Relaxed structures: amorphous Sb20Ge17Se57Te6

A learned potential made each cell by melting and quenching, and DFT then relaxed it at 0 K.

A cell of the glass, with its volume free (17 Ge, 20 Sb, 57 Se and 6 Te atoms), relaxed in r2SCAN+rVV10:
100
Lattice="14.593 0 0 0 14.593 0 0 0 14.593" pbc="T T T"
Sb 8.977 4.367 0.141
Sb 4.404 7.034 0.109
Se 8.268 9.269 0.182
Te 11.836 0.604 0.41
Se 0.151 10.424 0.417
Se 0.306 3.823 0.526
Te 0.092 0.221 0.732
Se 5.31 1.193 0.741
Se 5.542 4.958 0.975
Ge 10.434 9.117 1.049
Se 11.325 4.43 1.188
Se 8.169 13.124 1.407
Se 1.792 7.136 1.824
Se 11.063 11.319 1.784
Ge 13.395 11.097 2.187
Sb 8.253 0.929 2.439
Ge 0.987 4.949 2.485
Se 10.75 7.585 2.878
Se 6.391 9.934 2.856
Se 2.865 3.661 3.151
Sb 7.922 6.93 3.211
Ge 7.19 12.117 3.29
Se 2.598 10.199 3.383
Se 14.144 12.993 3.383
Se 7.788 4.368 3.59
Se 10.468 0.293 3.706
Se 13.864 2.103 3.829
Se 4.967 6.902 3.798
Se 5.123 13.176 3.791
Ge 2.801 7.863 3.91
Se 14.034 5.82 4.039
Se 13.671 9.469 4.034
Ge 4.679 10.887 4.235
Ge 1.54 2.183 4.449
Se 2.272 14.546 4.523
Se 10.898 3.998 4.769
Sb 11.038 9.667 4.758
Ge 14.056 11.575 5.316
Se 8.55 12.102 5.295
Ge 10.312 1.807 5.551
Sb 13.343 3.826 5.687
Se 7.957 7.485 5.705
Se 2.285 7.204 6.066
Sb 8.15 4.547 6.249
Se 5.441 4.333 6.349
Se 8.157 1.807 6.445
Sb 5.103 7.026 6.409
Se 12.067 11.859 6.513
Se 11.439 7.915 6.611
Se 4.928 10.41 6.554
Se 1.489 11.572 6.552
Se 1.792 2.839 6.715
Ge 2.483 0.504 6.847
Se 12.136 1.008 6.95
Ge 7.148 11.194 7.017
Te 5.004 0.456 7.321
Sb 0.852 13.43 8.285
Se 8.016 9.407 8.423
Sb 11.473 9.732 8.483
Se 14.124 9.474 8.708
Se 7.153 12.887 8.692
Ge 5.595 3.734 8.832
Se 14.396 5.716 8.796
Se 10.873 4.095 8.933
Ge 11.925 1.999 9.138
Se 3.692 5.317 9.34
Se 7.472 5.43 9.251
Se 14.307 2.016 9.596
Se 3.286 8.96 9.696
Te 3.042 12.757 9.871
Sb 4 0.886 10.049
Ge 13.552 7.564 10.006
Se 11.183 7.545 10.142
Ge 7.885 11.139 10.103
Sb 8.825 3.627 10.514
Se 10.937 0.698 10.84
Sb 0.363 4.224 10.854
Sb 1.367 9.994 11.225
Se 6.113 0.16 11.357
Ge 4.421 5.452 11.544
Te 10.04 11.527 11.479
Ge 4.644 9.197 11.597
Se 6.369 10.799 11.923
Se 0.104 7.808 12.04
Se 13.497 12.884 12.028
Se 12.662 4.421 12.068
Se 5.545 3.482 12.164
Se 5.953 7.231 12.156
Se 9.453 5.348 12.391
Sb 9.46 8.871 12.376
Sb 13.078 0.857 12.505
Se 2.619 0.928 12.744
Se 2.678 5.888 13.088
Se 3.115 9.815 13.286
Sb 4.618 14.103 13.466
Se 11.673 8.549 13.705
Sb 0.85 12.656 13.687
Te 9.003 1.494 14.297
Sb 3.92 3.14 14.263
Sb 13.143 5.598 14.342

A cell of the glass, with its volume free (17 Ge, 20 Sb, 57 Se and 6 Te atoms), relaxed in r2SCAN+rVV10:
100
Lattice="14.6262 0 0 0 14.6262 0 0 0 14.6262" pbc="T T T"
Se 4.037 3.667 0.19
Sb 6.835 3.433 0.278
Se 5.769 9.57 0.617
Ge 1.956 14.234 0.732
Sb 3.839 6.244 0.839
Se 12.222 5.522 0.993
Se 7.524 1.093 1.153
Se 0.696 12.289 1.168
Se 4.268 14.061 1.2
Se 0.83 8.196 1.377
Se 1.174 1.674 1.61
Sb 6.544 6.879 1.813
Se 12.019 9.416 1.781
Sb 7.884 11.179 1.76
Sb 3.451 2.542 2.574
Se 7.013 4.333 2.615
Se 10.199 12.461 2.936
Ge 13.933 8.915 3.047
Sb 12.568 2.396 3.092
Se 3.903 10.717 3.14
Ge 1.784 11.787 3.213
Se 8.403 9.307 3.54
Ge 10.568 10.25 3.538
Se 10.038 2.571 3.625
Te 2.045 4.64 3.696
Se 13.002 14.491 3.796
Sb 3.205 8.296 3.945
Se 13.727 6.865 4.238
Se 5.613 7.456 4.223
Se 2.471 13.781 4.293
Se 0.178 10.618 4.505
Se 9.935 6.215 4.713
Te 5.979 13.954 4.88
Sb 0.488 0.647 5.063
Se 13.146 3.731 5.296
Se 5.259 3.183 5.47
Ge 11.807 7.377 5.559
Se 11.519 9.73 5.678
Sb 10.583 3.904 5.816
Sb 9.064 -0.001 5.955
Sb 2.804 3.215 6.431
Sb 6.514 11.675 6.505
Ge 5.645 1.188 6.709
Se 3.216 11.226 6.713
Sb 12.459 12.946 6.682
Sb 3.487 8.597 6.847
Se 9.018 12.227 6.914
Se 0.915 8.556 7.147
Se 0.15 13.894 7.232
Se 11.217 0.398 7.497
Se 3.182 5.461 7.693
Se 12.218 6.589 7.787
Se 7.71 1.258 7.861
Sb 0.559 6.032 7.86
Se 3.748 1.15 8.102
Te 14.41 3.012 8.235
Se 8.759 9.246 8.24
Se 12.699 11.131 8.753
Ge 3.683 11.433 9.037
Ge 10.014 7.317 9.083
Te 5.929 12.67 9.126
Sb 6.14 4.469 9.278
Se 5.987 7.035 9.737
Se 1.671 12.612 9.832
Sb 0.685 9.96 9.938
Se 8.733 4.643 9.959
Se 3.323 9.398 10.163
Se 0.919 6.811 10.327
Ge 8.891 10.094 10.463
Se 11.017 1.894 10.588
Te 1.167 2.844 10.558
Se 9.463 12.391 10.564
Se 13.25 14.011 11.066
Sb 11.912 11.749 11.165
Te 10.724 8.486 11.404
Se 6.727 9.869 11.48
Ge 9.2 2.977 11.565
Se 5.184 4.068 11.639
Ge 0.122 4.979 11.617
Se 12.386 5.31 11.632
Se 7.516 1.322 11.833
Ge 5.688 6.376 11.996
Ge 1.832 12.273 12.268
Ge 11.925 0.774 12.432
Se 0.284 10.541 12.589
Se 3.958 11.561 12.904
Se 1.493 14.511 13.028
Se 3.842 7.336 13.091
Se 7.675 6.64 13.332
Sb 4.848 13.959 13.276
Se 7.148 12.755 13.499
Ge 7.38 9.031 13.616
Ge 8.325 0.16 13.737
Ge 12.025 4.152 13.697
Se 13.335 2.172 13.787
Se 9.699 3.722 13.777
Se 0.859 5.342 13.818
Se 10.61 14.163 13.998
Sb 13.719 7.226 14.288
Se 9.346 10.058 14.45

A cell of the glass, with its volume free (17 Ge, 20 Sb, 57 Se and 6 Te atoms), relaxed in r2SCAN+rVV10:
100
Lattice="14.5585 0 0 0 14.5585 0 0 0 14.5585" pbc="T T T"
Se 7.95 4.433 0.005
Se 10.005 10.568 0.156
Se 13.908 9.587 0.313
Ge 8.185 2.043 0.417
Sb 3.955 6.636 0.836
Se 5.983 11.154 0.925
Se 1.248 6.886 1.215
Se 6.916 7.511 1.241
Se 12.253 13.142 1.482
Se 2.783 13.436 1.853
Sb 2.998 1.473 2.066
Ge 10.429 11.805 2.135
Se 12.06 6.547 2.235
Sb 13.947 4.577 2.278
Ge 6.116 9.325 2.445
Se 4.344 4.643 2.519
Se 7.659 2.068 2.706
Te 11.948 2.612 2.738
Sb 6.963 4.67 2.71
Se 3.683 9.024 2.774
Sb 13.828 9.091 2.85
Se 8.687 13.204 2.866
Se 0.995 1.777 3.699
Se 0.408 11.387 3.652
Te 11.273 10.09 3.988
Se 4.559 1.5 4.171
Se 7.648 9.64 4.258
Se 5.295 12.563 4.339
Se 1.77 6.15 4.416
Ge 11.594 6.144 4.536
Se 9.261 6.477 4.748
Ge 7.563 11.996 4.653
Ge 3.331 7.953 4.905
Se 12.43 14.033 4.934
Ge 12.031 3.777 5.024
Ge 13.128 11.798 5.009
Ge 2.575 1.349 5.466
Te 6.647 3.492 5.576
Se 5.362 7.269 5.74
Se 2.214 13.569 5.935
Se 12.869 7.537 6.044
Se 10.244 2.812 6.212
Ge 0.211 6.073 6.217
Se 2.077 9.552 6.159
Se 14.053 3.784 6.326
Ge 8.841 4.736 6.336
Sb 4.189 4.77 6.466
Ge 4.463 13.116 6.503
Te 8.928 13.011 6.608
Se 13.173 11.335 7.315
Se 5.632 0.409 7.437
Se 2.63 2.578 7.423
Se 9.459 9.242 7.504
Sb 12.064 13.707 7.515
Se 14.192 0.609 7.845
Se 4.818 11.366 8.031
Se 1.445 6.259 8.263
Ge 2.257 8.521 8.271
Se 9.253 5.426 8.547
Sb 7.739 7.566 8.651
Se 5.185 5.264 8.858
Sb 6.455 3.011 9.162
Sb 8.048 11.968 9.217
Se 4.43 8.503 9.311
Se 2.287 13.601 9.598
Ge 10.373 9.435 9.674
Se 1.041 9.926 9.707
Sb 12.409 4.584 9.789
Se 11.308 2.209 9.9
Se 12.445 8.327 9.857
Sb 5.031 14.264 9.906
Ge 13.533 1.403 9.971
Se 8.101 14.451 10.24
Se 10.481 11.728 10.255
Sb 3.311 11.074 10.372
Se 4.467 2.162 10.602
Te 0.325 3.455 10.706
Se 8.695 8.34 10.964
Se 8.02 3.395 11.193
Sb 3.644 6.976 11.466
Se 13.492 14.126 11.519
Ge 1.274 13.897 11.754
Se 6.17 11.78 11.9
Se 11.208 5.174 12.007
Se 6.115 6.405 11.974
Se 0.193 6.999 11.961
Sb 12.184 7.511 12.338
Sb 6.045 3.834 12.758
Sb 8.235 13.707 12.816
Se 1.644 11.874 12.928
Se 2.348 0.954 13.103
Se 3.672 9.036 13.133
Se 2.983 4.754 13.429
Sb 6.286 9.617 13.375
Se 6.42 0.793 13.849
Te 10.244 1.178 13.804
Ge 0.828 5.649 13.803
Sb 12.367 11.492 14.039
Sb 3.656 13.351 14.005
Se 13.855 3.932 14.355

A cell of the glass, with its volume free (17 Ge, 20 Sb, 57 Se and 6 Te atoms), relaxed in r2SCAN+rVV10:
100
Lattice="14.5702 0 0 0 14.5702 0 0 0 14.5702" pbc="T T T"
Ge 5.682 4.308 0.073
Se 13.673 3.723 0.201
Ge 1.073 12.881 0.759
Se 13.251 13.195 0.784
Se 1.767 0.554 0.909
Se 3.596 3.403 0.855
Se 4.876 9.559 0.913
Sb 10.554 10.784 1.006
Se 7.711 11.754 1.149
Se 7.393 3.473 1.489
Se 10.44 5.731 1.569
Se 10.971 1.862 1.795
Ge 12.043 4.035 1.944
Se 1.274 6.44 2.046
Se 12.768 9.565 2.314
Sb 4.831 7.434 2.428
Se 1.505 11.214 2.434
Ge 12.434 0.07 2.532
Se 9.133 9.151 2.51
Sb 5.762 1.799 2.638
Ge 3.863 10.827 2.624
Se 4.57 13.122 2.663
Sb 0.908 4.003 3.001
Ge 6.896 12.904 3.083
Sb 11.065 7.622 3.374
Se 7.822 0.442 3.6
Se 7.157 6.916 3.591
Te 10.71 13.015 3.653
Se 13.134 4.647 3.954
Se 14.041 0.777 4.127
Se 5.395 3.822 4.279
Ge 12.402 11.056 4.252
Se 4.093 9.399 4.464
Se 7.486 11.454 4.87
Se 14.479 8.161 5.039
Se 14.516 11.809 5.099
Se 2.98 0.903 5.198
Se 1.697 4.502 5.426
Se 10.688 2.265 5.739
Ge 3.609 3.108 5.666
Se 11.126 9.776 5.797
Sb 7.003 8.001 5.942
Ge 12.634 0.939 6.08
Sb 2.202 7.464 6.128
Se 3.885 12.267 6.446
Se 9.012 6.402 6.635
Ge 6.21 12.482 6.614
Se 6.471 0.232 6.979
Se 5.225 6.466 7.056
Sb 12.976 8.355 7.103
Sb 11.878 4.048 7.207
Se 11.73 13.54 7.167
Sb 6.663 4.313 7.286
Ge 13.763 12.275 7.299
Sb 3.907 0.101 7.512
Te 14.054 2.347 7.711
Se 2.917 9.393 7.762
Se 4.272 3.26 7.955
Se 0.849 13.78 8.181
Se 1.066 6.306 8.255
Se 7.093 11.183 8.417
Se 13.58 10.386 8.677
Se 10.386 3.082 9.207
Sb 9.246 6.213 9.343
Ge 2.289 7.93 9.493
Se 7.107 4.775 9.822
Sb 7.946 1.136 9.977
Sb 11.798 0.312 10.075
Se 9.53 13.662 10.176
Se 3.675 11.306 10.278
Ge 5.959 12.004 10.334
Se 11.981 8.242 10.412
Te 7.796 8.3 10.447
Ge 0.546 13.714 10.615
Se 4.161 7.056 10.685
Se 5.83 14.342 10.894
Se 13.513 4.835 10.954
Se 1.014 8.871 11.237
Sb 10.048 9.875 11.171
Se 13.012 12.773 11.164
Ge 11.464 3.691 11.275
Te 2.706 2.107 11.427
Se 0.316 1.342 11.561
Sb 2.752 12.994 11.983
Ge 12.297 6.598 12.07
Se 7.061 11.019 12.189
Se 11.416 1.646 12.437
Se 5.779 3.16 12.548
Se 10.264 5.364 12.483
Sb 8.388 2.412 12.591
Sb 2.876 7.823 12.797
Se 1.835 5.43 12.861
Se 1.323 11.435 13.454
Te 9.69 8.819 13.732
Sb 6.375 13.065 13.754
Sb 3.854 1.254 13.93
Se 13.3 7.557 14.014
Te 8.562 0.107 14.168
Se 5.817 6.599 14.433
Ge 0.258 5.814 14.553

A cell of the glass, with its volume free (17 Ge, 20 Sb, 57 Se and 6 Te atoms), relaxed in r2SCAN+rVV10:
100
Lattice="14.6398 0 0 0 14.6398 0 0 0 14.6398" pbc="T T T"
Se 10.396 11.645 0.171
Se 13.007 7.052 0.429
Se 3.081 11.749 0.745
Sb 7.587 9.926 0.801
Te 13.879 10.522 0.875
Se 8.337 4.472 0.961
Se 9.387 0.482 1.091
Se 6.291 7.685 1.5
Se 2.629 8.323 1.498
Ge 13.472 12.93 1.645
Sb 10.294 2.932 1.913
Se 3.305 1.963 2.181
Ge 8.184 6.448 2.289
Se 10.066 7.963 2.301
Te 0.683 5.032 2.684
Sb 1.904 10.535 2.714
Se 0.897 13.74 2.653
Se 11.699 13.004 3.128
Sb 7.134 1.321 3.345
Se 4.466 5.588 3.348
Ge 2.454 6.825 3.292
Se 13.327 2.063 3.474
Se 11.576 5.033 3.802
Ge 3.054 3.597 4.023
Te 4.523 10.931 4.025
Sb 3.795 0.311 4.096
Se 13.203 8.271 4.079
Se 9.255 2.464 4.249
Se 7.584 13.577 4.362
Ge 0.051 0.373 4.452
Se 7.936 5.905 4.596
Sb 10.76 7.39 4.732
Sb 13.185 11.333 4.949
Sb 6.032 7.716 5.098
Ge 12.888 3.636 5.251
Te 5.419 2.354 5.36
Se 2.12 8.012 5.377
Se 1.882 1.068 5.737
Se 10.695 11.321 5.65
Se 0.191 4.77 6.022
Se 7.686 9.572 6.115
Sb 14.394 7.393 6.248
Se 13.692 13.745 6.239
Sb 11.15 14.62 6.275
Ge 7.088 13.891 6.649
Sb 4.577 11.183 6.85
Se 4.754 13.796 7.125
Te 12.1 2.436 7.363
Se 8.106 1.164 7.64
Se 5.73 6.904 7.616
Se 13.598 10.34 7.591
Se 2.07 11.105 7.644
Sb 9.552 6.099 7.832
Se 8.111 12.201 7.961
Sb 11.221 10.954 8.167
Ge 7.14 8.702 8.261
Se 11.508 13.696 8.735
Se 11.987 6.071 8.804
Se 2.027 0.026 9.173
Se 8.946 4.118 9.43
Se 9.107 8.106 9.409
Sb 8.818 14.171 9.598
Ge 1.95 12.349 9.7
Se 5.74 9.959 9.801
Se 3.119 6.107 10.332
Se 1.174 3.2 10.463
Ge 10.968 4.732 10.48
Se 4.702 2.271 10.562
Se 14.416 12.281 10.656
Se 6.225 13.645 10.946
Sb 0.225 0.293 10.998
Se 12.199 2.764 11.003
Sb 3.02 8.761 11.079
Se 9.226 11.304 11.075
Se 14.169 6.284 11.407
Ge 6.86 11.356 11.437
Se 3.364 11.745 11.516
Ge 14.055 3.949 11.915
Se 12.19 9.384 11.921
Te 8.657 1.928 11.98
Ge 2.83 2.474 12.049
Ge 6.268 2.865 12.263
Ge 4.319 5.829 12.291
Se 6.596 5.188 12.362
Se 10.435 5.849 12.504
Se 0.969 9.001 12.729
Ge 12.41 7.14 12.802
Ge 10.205 10.166 12.939
Se 1.962 0.5 13.022
Se 4.573 8.033 13.077
Sb 7.322 14.421 13.316
Sb 1.238 11.5 13.449
Se 3.322 4.1 13.738
Se 8.798 8.442 13.705
Se 5.973 11.139 13.661
Sb 10.789 14.035 13.778
Se 5.603 1.541 14.149
Se 14.226 3.551 14.193
Se 13.213 14.509 14.476
Sb 0.722 5.924 14.609

A cell of the glass, with its volume free (17 Ge, 20 Sb, 57 Se and 6 Te atoms), relaxed in r2SCAN+rVV10:
100
Lattice="14.5107 0 0 0 14.5107 0 0 0 14.5107" pbc="T T T"
Se 8.893 10.556 0.099
Ge 9.374 13.105 0.555
Se 11.582 2.214 0.815
Se 0.4 7.991 0.824
Se 0.215 0.733 0.982
Ge 2.062 13.761 0.993
Te 5.994 4.349 1.086
Se 5.96 8.263 1.129
Sb 9.722 3.987 1.239
Sb 3.188 4.097 1.177
Se 5.78 12.306 1.422
Ge 7.052 10.295 1.632
Se 11.425 5.865 1.703
Se 12.154 10.402 1.665
Sb 0.146 10.07 2.421
Se 14.346 4.488 2.737
Ge 0.694 6.727 2.842
Se 10.395 13.848 2.819
Sb 10.122 7.759 2.976
Sb 13.514 0.75 3.313
Se 2.543 13.441 3.264
Se 7.362 0.858 3.409
Te 3.159 5.996 3.356
Ge 11.726 11.948 3.391
Ge 4.423 12.042 3.371
Se 8.013 6.249 3.479
Se 3.512 9.901 3.605
Sb 6.431 3.352 3.666
Sb 5.581 8.193 3.76
Se 7.567 10.021 3.924
Se 4.112 2.182 4.154
Se 13.752 12.83 4.222
Se 14.33 8.302 4.379
Ge 5.655 0.606 5.04
Se 0.818 1.272 5.081
Sb 0.569 3.893 5.228
Se 10.647 10.956 5.247
Sb 8.864 12.916 5.153
Se 10.994 7.116 5.392
Se 5.189 12.831 5.498
Ge 8.829 6.235 5.745
Se 12.522 3.823 5.902
Se 9.036 3.939 6.342
Se 5.129 4.855 6.446
Se 10.218 0.241 6.514
Se 3.853 7.95 6.474
Te 1.487 10.967 6.463
Se 7.703 7.827 7.07
Te 0.74 6.562 7.198
Se 6.364 1.184 7.254
Ge 6.88 3.532 7.295
Sb 12.818 2.023 7.736
Se 7.844 12.148 7.742
Sb 14.441 12.573 8.131
Sb 5.464 6.861 8.226
Sb 2.22 8.93 8.297
Se 12.468 8.992 8.434
Sb 9.696 10.159 8.38
Ge 9.597 13.604 8.488
Se 0.396 3.23 8.783
Sb 12.998 6.37 8.77
Se 1.962 14.135 8.813
Se 4.898 9.765 9.218
Se 10.944 3.081 9.331
Se 11.182 12.1 9.358
Se 7.028 4.042 9.58
Sb 4.566 3.152 9.981
Ge 0.766 1.26 10.053
Se 3.122 5.414 10.123
Se 8.88 0.602 10.176
Te 0.627 11.236 10.531
Ge 13.393 9.306 10.607
Se 8.322 9.828 10.596
Se 10.286 6.577 10.687
Se 5.42 0.101 10.783
Se 13.222 0.285 10.822
Se 14.24 7.125 10.999
Ge 11.898 2.24 11.349
Ge 4.691 9.188 11.447
Sb 7.548 13.497 11.732
Ge 9.932 8.617 11.825
Se 2.121 1.806 11.888
Se 5.993 7.241 12.005
Sb 3.241 13.925 12.112
Se 13.286 3.925 12.246
Ge 4.251 5.623 12.207
Se 2.475 8.795 12.273
Se 11.89 9.888 12.344
Se 5.24 3.482 12.48
Sb 11.601 5.834 12.882
Se 5.25 11.008 12.891
Se 9.408 4.436 13.208
Ge 10.688 1.19 13.347
Se 11.27 13.398 13.564
Te 8.085 0.886 13.901
Se 8.967 8.118 13.928
Se 2.783 6.059 14.014
Se 1.371 11.895 14.179
Sb 3.323 10.053 14.433
Se 3.939 0.306 14.485
